Relaxed structures from a DFT study of MoI3 adsorbed on Mo(110)

They can include metastable forms and reference structures, such as a clean host or a free molecule. Learned potentials proposed many of the starting structures, and made any amorphous part.

A slab (I3Mo65), relaxed in rev-vdW-DF2 with the first 32 atoms held:
68
Lattice="10.9074 0 0 -3.6358 10.2836 0 0 0 25" pbc="T T F"
Mo 0 0 6
Mo 2.727 0 6
Mo 5.454 0 6
Mo 8.181 0 6
Mo -0.909 2.571 6
Mo 1.818 2.571 6
Mo 4.545 2.571 6
Mo 7.272 2.571 6
Mo -1.818 5.142 6
Mo 0.909 5.142 6
Mo 3.636 5.142 6
Mo 6.363 5.142 6
Mo -2.727 7.713 6
Mo 0 7.713 6
Mo 2.727 7.713 6
Mo 5.454 7.713 6
Mo 0.909 1.285 8.226
Mo 3.636 1.285 8.226
Mo 6.363 1.285 8.226
Mo 9.089 1.285 8.226
Mo 0 3.856 8.226
Mo 2.727 3.856 8.226
Mo 5.454 3.856 8.226
Mo 8.181 3.856 8.226
Mo -0.909 6.427 8.226
Mo 1.818 6.427 8.226
Mo 4.545 6.427 8.226
Mo 7.272 6.427 8.226
Mo -1.818 8.998 8.226
Mo 0.909 8.998 8.226
Mo 3.636 8.998 8.226
Mo 6.363 8.998 8.226
Mo 8.177 0.029 10.449
Mo 0.881 5.117 10.433
Mo 9.087 5.125 10.443
Mo 2.745 7.714 10.444
Mo 5.457 7.74 10.443
Mo 0.007 0.001 10.45
Mo 5.47 0.005 10.459
Mo 1.809 2.56 10.452
Mo 4.549 2.57 10.484
Mo 7.263 2.588 10.455
Mo 9.995 2.563 10.472
Mo 3.622 5.138 10.472
Mo 6.359 5.142 10.47
Mo -2.715 7.703 10.473
Mo 0.003 7.712 10.491
Mo -0.898 10.279 10.476
Mo 0.916 1.293 12.613
Mo 3.634 1.267 12.588
Mo 9.108 1.28 12.556
Mo 0.005 3.884 12.596
Mo 2.7 3.857 12.634
Mo 8.177 3.862 12.605
Mo 1.8 6.399 12.629
Mo 7.288 6.42 12.587
Mo 3.67 8.992 12.641
Mo 6.399 8.984 12.603
Mo -1.913 9.071 12.647
Mo 6.306 1.304 12.683
Mo 5.52 3.817 12.663
Mo -0.887 6.383 12.665
Mo 4.608 6.434 12.689
Mo 0.919 8.943 12.664
Mo 3.069 7.422 14.482
I 4.105 4.73 15.04
I -0.738 8.092 14.964
I 2.968 10.218 15.201

A slab (I3Mo65), relaxed in rev-vdW-DF2 with the first 32 atoms held:
68
Lattice="10.9074 0 0 -3.6358 10.2836 0 0 0 25" pbc="T T F"
Mo 0 0 6
Mo 2.727 0 6
Mo 5.454 0 6
Mo 8.181 0 6
Mo -0.909 2.571 6
Mo 1.818 2.571 6
Mo 4.545 2.571 6
Mo 7.272 2.571 6
Mo -1.818 5.142 6
Mo 0.909 5.142 6
Mo 3.636 5.142 6
Mo 6.363 5.142 6
Mo -2.727 7.713 6
Mo 0 7.713 6
Mo 2.727 7.713 6
Mo 5.454 7.713 6
Mo 0.909 1.285 8.226
Mo 3.636 1.285 8.226
Mo 6.363 1.285 8.226
Mo 9.089 1.285 8.226
Mo 0 3.856 8.226
Mo 2.727 3.856 8.226
Mo 5.454 3.856 8.226
Mo 8.181 3.856 8.226
Mo -0.909 6.427 8.226
Mo 1.818 6.427 8.226
Mo 4.545 6.427 8.226
Mo 7.272 6.427 8.226
Mo -1.818 8.998 8.226
Mo 0.909 8.998 8.226
Mo 3.636 8.998 8.226
Mo 6.363 8.998 8.226
Mo -1.797 5.174 10.438
Mo 2.729 7.691 10.45
Mo 2.721 0 10.463
Mo 8.166 0.003 10.472
Mo 10.899 0.003 10.464
Mo 4.546 2.542 10.454
Mo -0.906 2.587 10.463
Mo 1.816 2.569 10.454
Mo 7.252 2.563 10.459
Mo 0.907 5.149 10.472
Mo 3.639 5.138 10.455
Mo 6.381 5.139 10.471
Mo -2.717 7.724 10.454
Mo 0.002 7.733 10.461
Mo 5.449 7.71 10.472
Mo 1.816 10.26 10.459
Mo 0.895 1.27 12.611
Mo 3.606 1.28 12.612
Mo 9.1 1.277 12.635
Mo 0.11 3.807 12.647
Mo 2.703 3.85 12.595
Mo 8.246 3.887 12.636
Mo 1.828 6.422 12.591
Mo 4.483 6.447 12.649
Mo -0.958 6.454 12.628
Mo 7.232 6.457 12.628
Mo -1.819 8.996 12.618
Mo 0.894 9.004 12.576
Mo 3.657 8.988 12.64
Mo 6.401 8.99 12.597
Mo 6.294 1.299 12.691
Mo 5.409 3.838 12.682
Mo 6.975 2.964 14.499
I -1.069 4.802 14.976
I 7.732 0.288 15.053
I 5.809 5.562 15.061

A slab (I3Mo65), relaxed in rev-vdW-DF2 with the first 32 atoms held:
68
Lattice="10.9074 0 0 -3.6358 10.2836 0 0 0 25" pbc="T T F"
Mo 0 0 6
Mo 2.727 0 6
Mo 5.454 0 6
Mo 8.181 0 6
Mo -0.909 2.571 6
Mo 1.818 2.571 6
Mo 4.545 2.571 6
Mo 7.272 2.571 6
Mo -1.818 5.142 6
Mo 0.909 5.142 6
Mo 3.636 5.142 6
Mo 6.363 5.142 6
Mo -2.727 7.713 6
Mo 0 7.713 6
Mo 2.727 7.713 6
Mo 5.454 7.713 6
Mo 0.909 1.285 8.226
Mo 3.636 1.285 8.226
Mo 6.363 1.285 8.226
Mo 9.089 1.285 8.226
Mo 0 3.856 8.226
Mo 2.727 3.856 8.226
Mo 5.454 3.856 8.226
Mo 8.181 3.856 8.226
Mo -0.909 6.427 8.226
Mo 1.818 6.427 8.226
Mo 4.545 6.427 8.226
Mo 7.272 6.427 8.226
Mo -1.818 8.998 8.226
Mo 0.909 8.998 8.226
Mo 3.636 8.998 8.226
Mo 6.363 8.998 8.226
Mo 1.826 2.595 10.447
Mo 0.923 5.171 10.441
Mo 0.006 7.737 10.446
Mo 5.453 7.681 10.429
Mo 4.539 10.256 10.448
Mo 2.714 0.006 10.472
Mo 5.445 0.003 10.466
Mo 10.893 0.002 10.462
Mo 7.272 2.536 10.461
Mo 4.544 2.572 10.462
Mo 9.987 2.565 10.476
Mo -1.806 5.145 10.465
Mo 3.646 5.14 10.457
Mo 6.378 5.132 10.476
Mo -2.725 7.71 10.479
Mo 2.727 7.715 10.467
Mo 3.623 1.292 12.603
Mo 6.325 1.282 12.618
Mo 0.071 3.89 12.63
Mo 2.765 3.86 12.617
Mo 5.429 3.853 12.6
Mo -0.879 6.44 12.627
Mo 1.82 6.423 12.584
Mo 4.539 6.42 12.603
Mo 7.213 6.454 12.643
Mo -1.775 9.008 12.611
Mo 0.912 9.012 12.605
Mo 3.625 8.993 12.574
Mo 6.374 8.954 12.614
Mo 0.9 1.346 12.66
Mo 9.022 1.271 12.696
Mo 8.184 3.799 12.704
Mo 9.736 2.789 14.581
I 10.665 0.116 14.96
I 8.678 5.571 14.952
I 9.269 2.709 17.277

A slab (I3Mo65), relaxed in rev-vdW-DF2 with the first 32 atoms held:
68
Lattice="10.9074 0 0 -3.6358 10.2836 0 0 0 25" pbc="T T F"
Mo 0 0 6
Mo 2.727 0 6
Mo 5.454 0 6
Mo 8.181 0 6
Mo -0.909 2.571 6
Mo 1.818 2.571 6
Mo 4.545 2.571 6
Mo 7.272 2.571 6
Mo -1.818 5.142 6
Mo 0.909 5.142 6
Mo 3.636 5.142 6
Mo 6.363 5.142 6
Mo -2.727 7.713 6
Mo 0 7.713 6
Mo 2.727 7.713 6
Mo 5.454 7.713 6
Mo 0.909 1.285 8.226
Mo 3.636 1.285 8.226
Mo 6.363 1.285 8.226
Mo 9.089 1.285 8.226
Mo 0 3.856 8.226
Mo 2.727 3.856 8.226
Mo 5.454 3.856 8.226
Mo 8.181 3.856 8.226
Mo -0.909 6.427 8.226
Mo 1.818 6.427 8.226
Mo 4.545 6.427 8.226
Mo 7.272 6.427 8.226
Mo -1.818 8.998 8.226
Mo 0.909 8.998 8.226
Mo 3.636 8.998 8.226
Mo 6.363 8.998 8.226
Mo 7.267 2.549 10.444
Mo 9.995 2.566 10.442
Mo 0.929 5.17 10.441
Mo 3.645 5.157 10.445
Mo 0.011 7.726 10.444
Mo 4.523 10.253 10.429
Mo 7.252 10.272 10.444
Mo 2.714 0.01 10.486
Mo 5.444 0.002 10.456
Mo 1.823 2.575 10.481
Mo 4.538 2.578 10.479
Mo -1.815 5.147 10.481
Mo 6.377 5.133 10.487
Mo -2.718 7.708 10.479
Mo 2.725 7.711 10.463
Mo 5.459 7.704 10.456
Mo 6.33 1.304 12.623
Mo 9.07 1.258 12.601
Mo 0.035 3.905 12.578
Mo 5.471 3.856 12.595
Mo 1.806 6.411 12.586
Mo 4.543 6.424 12.606
Mo -1.824 9.014 12.594
Mo 0.907 8.995 12.606
Mo 3.64 9.005 12.554
Mo 6.392 8.973 12.623
Mo 3.735 1.221 12.653
Mo 0.875 1.285 12.741
Mo 8.192 3.825 12.743
Mo 2.717 3.881 12.653
Mo -0.882 6.426 12.652
Mo 7.178 6.5 12.653
Mo 9.944 2.496 14.426
I 2.486 2.179 14.952
I 8.499 5.642 14.952
I 9.514 1.889 16.993

A slab (I3Mo65), relaxed in rev-vdW-DF2 with the first 32 atoms held:
68
Lattice="10.9074 0 0 -3.6358 10.2836 0 0 0 25" pbc="T T F"
Mo 0 0 6
Mo 2.727 0 6
Mo 5.454 0 6
Mo 8.181 0 6
Mo -0.909 2.571 6
Mo 1.818 2.571 6
Mo 4.545 2.571 6
Mo 7.272 2.571 6
Mo -1.818 5.142 6
Mo 0.909 5.142 6
Mo 3.636 5.142 6
Mo 6.363 5.142 6
Mo -2.727 7.713 6
Mo 0 7.713 6
Mo 2.727 7.713 6
Mo 5.454 7.713 6
Mo 0.909 1.285 8.226
Mo 3.636 1.285 8.226
Mo 6.363 1.285 8.226
Mo 9.089 1.285 8.226
Mo 0 3.856 8.226
Mo 2.727 3.856 8.226
Mo 5.454 3.856 8.226
Mo 8.181 3.856 8.226
Mo -0.909 6.427 8.226
Mo 1.818 6.427 8.226
Mo 4.545 6.427 8.226
Mo 7.272 6.427 8.226
Mo -1.818 8.998 8.226
Mo 0.909 8.998 8.226
Mo 3.636 8.998 8.226
Mo 6.363 8.998 8.226
Mo 5.462 0.032 10.444
Mo 4.556 2.586 10.433
Mo 9.987 2.556 10.434
Mo 9.08 5.105 10.438
Mo -0.002 7.715 10.446
Mo 2.733 0.008 10.477
Mo 1.817 2.571 10.481
Mo 7.271 2.57 10.463
Mo 0.904 5.136 10.479
Mo 6.355 5.146 10.463
Mo 3.627 5.153 10.474
Mo 2.728 7.732 10.455
Mo 5.452 7.713 10.465
Mo 8.179 7.691 10.457
Mo -3.626 10.273 10.477
Mo 4.551 10.281 10.462
Mo 0.809 1.337 12.617
Mo 6.343 1.283 12.574
Mo 9.08 1.279 12.606
Mo 2.829 3.811 12.611
Mo 5.465 3.864 12.606
Mo 8.201 3.863 12.572
Mo -0.961 6.414 12.602
Mo 4.548 6.435 12.608
Mo 7.23 6.442 12.617
Mo 0.963 9.011 12.6
Mo 3.679 8.984 12.62
Mo 6.348 8.996 12.611
Mo 3.65 1.294 12.663
Mo -0.011 3.849 12.669
Mo 1.803 6.448 12.731
Mo -1.823 8.991 12.741
Mo -0.079 7.745 14.421
I 1.566 4.617 14.942
I 2.103 0.53 14.952
I -0.279 7.548 17.095

A slab (I3Mo65), relaxed in rev-vdW-DF2 with the first 32 atoms held:
68
Lattice="10.9074 0 0 -3.6358 10.2836 0 0 0 25" pbc="T T F"
Mo 0 0 6
Mo 2.727 0 6
Mo 5.454 0 6
Mo 8.181 0 6
Mo -0.909 2.571 6
Mo 1.818 2.571 6
Mo 4.545 2.571 6
Mo 7.272 2.571 6
Mo -1.818 5.142 6
Mo 0.909 5.142 6
Mo 3.636 5.142 6
Mo 6.363 5.142 6
Mo -2.727 7.713 6
Mo 0 7.713 6
Mo 2.727 7.713 6
Mo 5.454 7.713 6
Mo 0.909 1.285 8.226
Mo 3.636 1.285 8.226
Mo 6.363 1.285 8.226
Mo 9.089 1.285 8.226
Mo 0 3.856 8.226
Mo 2.727 3.856 8.226
Mo 5.454 3.856 8.226
Mo 8.181 3.856 8.226
Mo -0.909 6.427 8.226
Mo 1.818 6.427 8.226
Mo 4.545 6.427 8.226
Mo 7.272 6.427 8.226
Mo -1.818 8.998 8.226
Mo 0.909 8.998 8.226
Mo 3.636 8.998 8.226
Mo 6.363 8.998 8.226
Mo 0.93 5.175 10.437
Mo 5.455 7.691 10.45
Mo 2.719 0.003 10.464
Mo 5.448 0 10.462
Mo 10.894 0.002 10.472
Mo 7.274 2.542 10.454
Mo 1.821 2.586 10.463
Mo 4.543 2.569 10.454
Mo 9.979 2.563 10.459
Mo -1.8 5.139 10.471
Mo 3.634 5.149 10.472
Mo 6.366 5.138 10.456
Mo 0.01 7.724 10.454
Mo 2.729 7.733 10.46
Mo 8.176 7.71 10.472
Mo 4.544 10.26 10.459
Mo 0.92 1.278 12.634
Mo 3.623 1.27 12.612
Mo 6.333 1.28 12.612
Mo 2.836 3.808 12.646
Mo 5.431 3.85 12.596
Mo 0.065 3.885 12.634
Mo 4.555 6.422 12.591
Mo -0.948 6.459 12.629
Mo 1.771 6.454 12.629
Mo -1.778 8.989 12.597
Mo 0.908 8.997 12.618
Mo 3.622 9.004 12.576
Mo 6.383 8.99 12.64
Mo 9.021 1.3 12.692
Mo 8.136 3.84 12.683
Mo 7.212 6.447 12.651
Mo 9.704 2.962 14.498
I 1.661 4.803 14.977
I 10.466 0.289 15.052
I 8.539 5.561 15.062

A slab (I3Mo65), relaxed in rev-vdW-DF2 with the first 32 atoms held:
68
Lattice="10.9074 0 0 -3.6358 10.2836 0 0 0 25" pbc="T T F"
Mo 0 0 6
Mo 2.727 0 6
Mo 5.454 0 6
Mo 8.181 0 6
Mo -0.909 2.571 6
Mo 1.818 2.571 6
Mo 4.545 2.571 6
Mo 7.272 2.571 6
Mo -1.818 5.142 6
Mo 0.909 5.142 6
Mo 3.636 5.142 6
Mo 6.363 5.142 6
Mo -2.727 7.713 6
Mo 0 7.713 6
Mo 2.727 7.713 6
Mo 5.454 7.713 6
Mo 0.909 1.285 8.226
Mo 3.636 1.285 8.226
Mo 6.363 1.285 8.226
Mo 9.089 1.285 8.226
Mo 0 3.856 8.226
Mo 2.727 3.856 8.226
Mo 5.454 3.856 8.226
Mo 8.181 3.856 8.226
Mo -0.909 6.427 8.226
Mo 1.818 6.427 8.226
Mo 4.545 6.427 8.226
Mo 7.272 6.427 8.226
Mo -1.818 8.998 8.226
Mo 0.909 8.998 8.226
Mo 3.636 8.998 8.226
Mo 6.363 8.998 8.226
Mo 5.481 0.033 10.441
Mo 1.817 2.572 10.45
Mo 7.274 2.57 10.441
Mo 0.008 7.705 10.431
Mo 2.737 0.002 10.47
Mo 8.187 0.016 10.453
Mo 4.551 2.572 10.467
Mo 9.996 2.568 10.477
Mo 0.885 5.133 10.462
Mo 3.627 5.145 10.458
Mo 6.357 5.139 10.464
Mo 9.073 5.115 10.454
Mo -2.723 7.704 10.469
Mo 2.722 7.725 10.48
Mo 5.45 7.713 10.471
Mo -3.63 10.282 10.452
Mo 6.415 1.236 12.617
Mo 0.917 1.251 12.621
Mo 9.096 1.262 12.594
Mo 3.55 1.372 12.641
Mo 0.065 3.777 12.638
Mo 2.727 3.854 12.604
Mo 5.445 3.87 12.589
Mo 8.148 3.884 12.599
Mo 7.207 6.483 12.63
Mo 3.684 8.979 12.637
Mo 6.39 8.998 12.61
Mo 0.909 9.053 12.626
Mo -0.923 6.435 12.665
Mo 1.838 6.402 12.697
Mo 4.595 6.37 12.659
Mo -1.852 8.999 12.663
Mo 0.228 7.635 14.402
I 4.925 0.653 14.972
I -1.334 4.591 14.963
I 3.325 7.293 15.043
